Relaxed point defects in TbNi2P2 (I4/mmm)

Each is one defect in a periodic cell, named by the atoms that it adds and removes. Nearby atoms may have rearranged, and its site needn't be the most stable one. Unless it was free, the lattice is the bulk crystal's, which may come from another functional.

One interstitial H atom (HNi4P4Tb2), relaxed in r2SCAN with the lattice free:
11
Lattice="0 0.0001 9.2251 1.9598 -1.9873 -13.8376 3.9097 3.9645 0" pbc="T T T"
P 3.907 0.06 -12.668
P 1.939 -1.811 -10.408
Tb 3.864 0.071 -9.196
P 1.938 -1.91 -8.055
H 3.897 2.051 -5.342
Tb 1.98 -1.921 -4.583
Ni 1.943 0.068 -2.349
Ni 3.897 2.051 -2.277
Ni 3.897 2.051 2.349
Ni 1.943 0.068 2.358
P 1.946 1.948 8.042
